Relaxed structures: C2/m Nb6C5(11-1) on P-31m SrSb2O6(11-20)

3 cells of Nb6C5(11-1) on 2 of SrSb2O6(11-20), with [1-10] along [0001]; the film is strained by +1.1% and −2.3% in the plane and +0.5% along its normal. The learned potential PET-MAD placed the film on the substrate, for up to three pairs of terminations. DFT then relaxed up to 6 Å on each side of the interface, with the rest of the substrate held and the rest of the film rigid, and the same atoms of each slab alone.

The strained slab of C2/m Nb6C5(11-1) alone (45 C and 54 Nb atoms), relaxed in r2SCAN+rVV10:
99
Lattice="5.3474 0 0 0 18.3115 0 0 0 25.6" pbc="T T F"
Nb 0.194 1.985 7.246
Nb 1.081 5.029 7.194
Nb 1.976 8.089 7.246
Nb 2.864 11.133 7.193
Nb 3.759 14.193 7.246
Nb 4.646 17.236 7.194
C 3.815 0.831 7.587
C 4.709 3.896 7.567
C 0.25 6.934 7.586
C 1.144 10 7.567
C 2.033 13.039 7.587
C 2.926 16.104 7.567
Nb 2.948 2.775 8.329
Nb 4.73 8.879 8.328
Nb 1.165 14.983 8.329
Nb 3.896 5.798 8.46
Nb 0.331 11.902 8.46
Nb 2.113 18.006 8.46
C 1.162 1.659 9.036
C 2.945 7.763 9.036
C 4.727 13.867 9.036
C 2.022 4.723 9.05
C 3.805 10.827 9.05
C 0.24 16.93 9.05
Nb 4.752 0.514 9.711
Nb 0.319 3.604 9.732
Nb 1.188 6.618 9.71
Nb 2.102 9.708 9.731
Nb 2.97 12.722 9.711
Nb 3.884 15.812 9.731
C 4.7 5.545 10.389
C 1.135 11.649 10.389
C 2.918 17.752 10.389
Nb 1.946 1.385 11.075
Nb 2.877 4.49 11.12
Nb 3.729 7.489 11.074
Nb 4.66 10.594 11.121
Nb 0.164 13.593 11.075
Nb 1.095 16.698 11.12
C 0.267 0.263 11.749
C 2.049 6.367 11.748
C 3.832 12.471 11.749
C 1.136 3.318 11.751
C 2.918 9.422 11.751
C 4.701 15.526 11.751
Nb 0.208 5.268 12.312
Nb 1.991 11.372 12.312
Nb 3.773 17.476 12.312
Nb 4.748 2.19 12.529
Nb 1.183 8.294 12.529
Nb 2.966 14.398 12.529
C 2.92 1.09 13.103
C 3.831 4.15 13.099
C 4.703 7.194 13.103
C 0.266 10.254 13.099
C 1.138 13.297 13.103
C 2.049 16.357 13.099
Nb 2.075 2.98 13.723
Nb 3.858 9.084 13.723
Nb 0.293 15.187 13.723
Nb 3.009 6.096 13.781
Nb 4.791 12.2 13.781
Nb 1.226 18.304 13.781
C 0.26 1.922 14.464
C 2.042 8.026 14.464
C 3.825 14.13 14.464
Nb 3.77 0.881 15.146
Nb 4.634 3.865 15.077
Nb 0.205 6.985 15.146
Nb 1.069 9.969 15.077
Nb 1.988 13.089 15.146
Nb 2.852 16.073 15.077
C 2.945 2.773 15.824
C 3.82 5.799 15.835
C 4.728 8.877 15.824
C 0.255 11.903 15.835
C 1.163 14.98 15.824
C 2.037 18.007 15.835
Nb 1.058 1.669 16.368
Nb 2.841 7.773 16.368
Nb 4.623 13.877 16.368
Nb 2.084 4.712 16.692
Nb 3.866 10.816 16.692
Nb 0.301 16.92 16.692
C 0.255 3.571 17.168
C 2.038 9.674 17.168
C 3.82 15.778 17.168
C 4.728 0.569 17.262
C 1.163 6.672 17.262
C 2.946 12.776 17.262
Nb 3.884 2.56 17.704
Nb 4.761 5.434 17.662
Nb 0.319 8.664 17.704
Nb 1.196 11.538 17.662
Nb 2.102 14.768 17.704
Nb 2.978 17.642 17.662
C 3.128 4.363 18.402
C 4.911 10.467 18.402
C 1.346 16.571 18.402

The interface (45 C, 54 Nb, 84 O, 28 Sb and 14 Sr atoms), relaxed in r2SCAN+rVV10:
225
Lattice="5.3474 0 0 0 18.3115 0 0 0 44.8" pbc="T T F"
O 1.588 1.703 7.245
O 1.588 7.448 7.242
O 1.588 10.859 7.245
O 1.588 16.604 7.242
O 1.15 4.577 7.827
O 1.15 13.732 7.827
Sb 2.303 3.039 8.309
Sb 2.304 6.115 8.307
Sr 0.118 9.154 8.258
Sb 2.303 12.195 8.309
Sb 2.304 15.27 8.307
Sr 0.118 18.309 8.258
O 3.579 4.576 8.573
O 3.579 13.732 8.573
O 3.697 1.841 9.235
O 3.698 7.312 9.234
O 3.697 10.996 9.235
O 3.698 16.468 9.234
O 1.461 2.849 10.069
O 1.457 6.308 10.064
O 1.461 12.005 10.069
O 1.457 15.464 10.064
O 1.571 -0.001 10.276
O 1.571 9.155 10.276
Sr 5.216 4.577 10.831
Sr 5.216 13.733 10.831
Sb 2.681 1.53 10.932
Sb 2.68 7.623 10.931
Sb 2.681 10.686 10.932
Sb 2.68 16.779 10.931
O 3.814 9.153 11.534
O 3.814 18.309 11.534
O 3.788 2.849 11.932
O 3.786 6.303 11.931
O 3.788 12.005 11.932
O 3.786 15.459 11.931
O 1.566 1.726 12.586
O 1.566 7.43 12.586
O 1.566 10.881 12.586
O 1.566 16.586 12.586
O 1.566 4.578 12.931
O 1.566 13.734 12.931
Sr 0 0 13.582
Sb 2.674 3.052 13.582
Sb 2.674 6.104 13.582
Sr 0 9.156 13.582
Sb 2.674 12.208 13.582
Sb 2.674 15.26 13.582
O 3.781 4.578 14.232
O 3.781 13.734 14.232
O 3.781 1.726 14.578
O 3.781 7.43 14.578
O 3.781 10.881 14.578
O 3.781 16.586 14.578
O 1.566 2.852 15.229
O 1.566 6.303 15.229
O 1.566 12.008 15.229
O 1.566 15.459 15.229
O 1.566 0 15.574
O 1.566 9.156 15.574
Sb 2.674 1.526 16.225
Sr 0 4.578 16.225
Sb 2.674 7.63 16.225
Sb 2.674 10.682 16.225
Sr 0 13.734 16.225
Sb 2.674 16.786 16.225
O 3.781 0 16.875
O 3.781 9.156 16.875
O 3.781 2.852 17.221
O 3.781 6.303 17.221
O 3.781 12.008 17.221
O 3.781 15.459 17.221
O 1.566 1.726 17.872
O 1.566 7.43 17.872
O 1.566 10.881 17.872
O 1.566 16.586 17.872
O 1.566 4.578 18.217
O 1.566 13.734 18.217
Sr 0 0 18.868
Sb 2.674 3.052 18.868
Sb 2.674 6.104 18.868
Sr 0 9.156 18.868
Sb 2.674 12.208 18.868
Sb 2.674 15.26 18.868
O 3.781 4.578 19.518
O 3.781 13.734 19.518
O 3.767 10.829 19.837
O 3.751 16.631 19.847
O 3.753 1.73 19.883
O 3.715 7.407 19.947
O 1.468 6.26 20.435
O 1.516 2.85 20.481
O 1.606 12.034 20.515
O 1.639 15.41 20.595
O 1.437 9.196 20.911
O 1.514 18.258 21.003
Sb 2.62 1.56 21.514
Sb 2.481 7.558 21.517
Sb 2.694 10.685 21.48
Sr 5.218 4.625 21.591
Sb 2.746 16.754 21.566
Sr 0.233 13.665 21.842
O 3.776 0.063 22.121
O 3.572 9.053 22.171
O 4.096 15.588 22.506
O 3.612 2.939 22.564
O 4.069 11.698 22.57
O 3.482 6.303 22.712
O 1.153 7.319 22.942
O 1.416 1.796 23.078
O 1.665 11.089 23.068
O 1.825 16.46 23.325
Sr 0.09 9.404 23.488
O 2.226 13.698 23.515
O 1.32 4.548 23.594
Sr 0.117 18.303 23.821
Sb 2.469 2.996 24.24
Sb 2.216 6.178 24.281
Sb 3.023 12.049 24.288
Sb 3.193 15.254 24.264
O 4.675 13.773 24.785
O 3.68 1.549 24.971
O 4.088 16.875 25.023
O 3.392 4.585 25.068
O 4.213 8.064 25.205
O 5.257 10.974 25.303
C 5.084 8.03 26.067
C 1.56 2.689 26.221
C 3.023 14.901 26.353
Nb 4.973 13.738 26.841
Nb 3.374 1.481 26.918
Nb 2.508 4.445 27.034
Nb 0.57 10.592 26.955
Nb 4.132 16.695 26.985
Nb 1.517 7.582 27.064
C 5.019 0.294 27.497
C 2.322 9.468 27.51
C 4.114 3.337 27.643
C 3.256 6.395 27.594
C 1.348 12.482 27.555
C 0.422 15.543 27.555
Nb 0.644 2.259 27.991
Nb 2.271 14.433 28.093
Nb 4.133 8.322 28.227
Nb 4.939 5.279 28.412
Nb 3.084 11.37 28.383
Nb 1.315 17.49 28.389
C 2.296 1.121 28.9
C 0.533 7.238 28.949
C 4.97 10.283 28.939
C 4.04 13.334 28.857
C 1.44 4.161 28.959
C 3.162 16.384 28.961
Nb 3.092 3.041 29.646
Nb 2.259 6.062 29.611
Nb 1.312 9.181 29.649
Nb 0.401 12.167 29.575
Nb 4.823 15.253 29.613
Nb 4.003 18.272 29.604
C 4.091 4.999 30.3
C 2.273 11.128 30.279
C 0.496 17.206 30.283
Nb 1.478 0.84 30.983
Nb 0.564 3.956 31.049
Nb 5.048 6.951 30.999
Nb 4.1 10.052 31.024
Nb 3.247 13.045 30.99
Nb 2.321 16.168 31.042
C 4.923 11.937 31.644
C 3.148 18.037 31.65
C 2.28 2.771 31.672
C 1.378 5.829 31.654
C 0.497 8.891 31.671
C 4.052 14.981 31.662
Nb 3.196 4.727 32.219
Nb 1.414 10.831 32.219
Nb 4.979 16.935 32.219
Nb 4.004 1.649 32.436
Nb 2.221 7.753 32.436
Nb 0.439 13.856 32.436
C 0.509 0.551 33.004
C 4.94 3.605 32.995
C 4.074 6.655 33.004
C 3.158 9.709 32.995
C 2.292 12.759 33.004
C 1.375 15.813 32.995
Nb 1.345 2.455 33.649
Nb 4.91 8.558 33.649
Nb 3.128 14.662 33.649
Nb 0.431 5.541 33.691
Nb 3.996 11.644 33.691
Nb 2.213 17.748 33.691
C 3.166 1.383 34.369
C 1.383 7.487 34.369
C 4.948 13.591 34.369
Nb 4.989 0.311 35.019
Nb 4.126 3.328 35.001
Nb 3.207 6.415 35.019
Nb 2.343 9.432 35.001
Nb 1.425 12.519 35.019
Nb 0.561 15.536 35.001
C 0.485 2.221 35.715
C 4.971 5.258 35.709
C 4.05 8.325 35.715
C 3.188 11.362 35.709
C 2.267 14.429 35.715
C 1.406 17.466 35.709
Nb 2.354 1.127 36.29
Nb 0.571 7.231 36.29
Nb 4.136 13.335 36.29
Nb 1.423 4.162 36.364
Nb 4.988 10.266 36.364
Nb 3.206 16.37 36.364
C 3.151 3.035 37.149
C 2.268 6.071 37.14
C 1.369 9.139 37.149
C 0.486 12.175 37.14
C 4.934 15.243 37.149
C 4.051 18.278 37.14
Nb 4.008 4.945 37.511
Nb 2.226 11.049 37.511
Nb 0.443 17.152 37.511
Nb 4.891 1.898 37.554
Nb 3.109 8.002 37.554
Nb 1.326 14.106 37.554

The strained slab of C2/m Nb6C5(11-1) alone (45 C and 54 Nb atoms), relaxed in r2SCAN+rVV10:
99
Lattice="5.3474 0 0 0 18.3115 0 0 0 25.6" pbc="T T F"
C 1.67 2.585 7.203
C 5.234 8.689 7.203
C 3.452 14.793 7.203
Nb 3.282 1.475 7.942
Nb 2.407 4.382 7.898
Nb 1.499 7.579 7.942
Nb 0.625 10.486 7.898
Nb 5.064 13.683 7.942
Nb 4.19 16.59 7.898
C 5.033 0.256 8.32
C 3.25 6.36 8.32
C 1.468 12.463 8.32
C 4.1 3.342 8.454
C 2.317 9.446 8.454
C 0.535 15.55 8.454
Nb 0.616 2.22 8.911
Nb 4.181 8.323 8.911
Nb 2.399 14.427 8.911
Nb 4.918 5.269 9.233
Nb 3.136 11.373 9.233
Nb 1.353 17.476 9.233
C 2.324 1.122 9.773
C 1.456 4.165 9.782
C 0.542 7.226 9.773
C 5.021 10.268 9.782
C 4.107 13.33 9.773
C 3.239 16.372 9.782
Nb 3.143 3.06 10.504
Nb 2.278 6.063 10.46
Nb 1.361 9.164 10.504
Nb 0.496 12.166 10.46
Nb 4.925 15.268 10.504
Nb 4.061 18.27 10.46
C 4.115 5 11.136
C 2.333 11.104 11.136
C 0.55 17.208 11.136
Nb 1.522 0.838 11.827
Nb 5.087 6.942 11.827
Nb 3.305 13.046 11.827
Nb 0.591 3.949 11.887
Nb 4.156 10.053 11.887
Nb 2.374 16.157 11.887
C 2.317 2.771 12.52
C 1.407 5.823 12.497
C 0.535 8.875 12.52
C 4.972 11.927 12.497
C 4.099 14.979 12.52
C 3.19 18.031 12.497
Nb 3.24 4.722 13.068
Nb 1.458 10.826 13.068
Nb 5.022 16.93 13.068
Nb 4.047 1.644 13.285
Nb 2.265 7.747 13.285
Nb 0.482 13.851 13.285
C 4.984 3.6 13.844
C 3.201 9.704 13.844
C 1.419 15.808 13.844
C 0.552 0.546 13.853
C 4.117 6.65 13.853
C 2.335 12.754 13.853
Nb 1.389 2.45 14.498
Nb 0.474 5.535 14.54
Nb 4.954 8.553 14.498
Nb 4.039 11.639 14.54
Nb 3.171 14.657 14.498
Nb 2.257 17.743 14.54
C 3.209 1.378 15.217
C 1.427 7.482 15.217
C 4.991 13.586 15.217
Nb 4.169 3.323 15.85
Nb 2.387 9.427 15.85
Nb 0.604 15.531 15.85
Nb 5.033 0.306 15.868
Nb 3.25 6.41 15.868
Nb 1.468 12.514 15.868
C 0.528 2.216 16.564
C 5.014 5.253 16.558
C 4.093 8.32 16.564
C 3.232 11.357 16.558
C 2.311 14.424 16.564
C 1.449 17.461 16.558
Nb 2.397 1.122 17.139
Nb 0.615 7.226 17.139
Nb 4.18 13.33 17.139
Nb 1.467 4.157 17.212
Nb 5.032 10.261 17.212
Nb 3.249 16.365 17.212
C 3.195 3.03 17.998
C 2.312 6.066 17.989
C 1.412 9.134 17.998
C 0.529 12.169 17.989
C 4.977 15.238 17.998
C 4.094 18.273 17.989
Nb 4.935 1.893 18.403
Nb 4.052 4.94 18.359
Nb 3.152 7.997 18.403
Nb 2.269 11.044 18.359
Nb 1.37 14.101 18.403
Nb 0.487 17.147 18.359
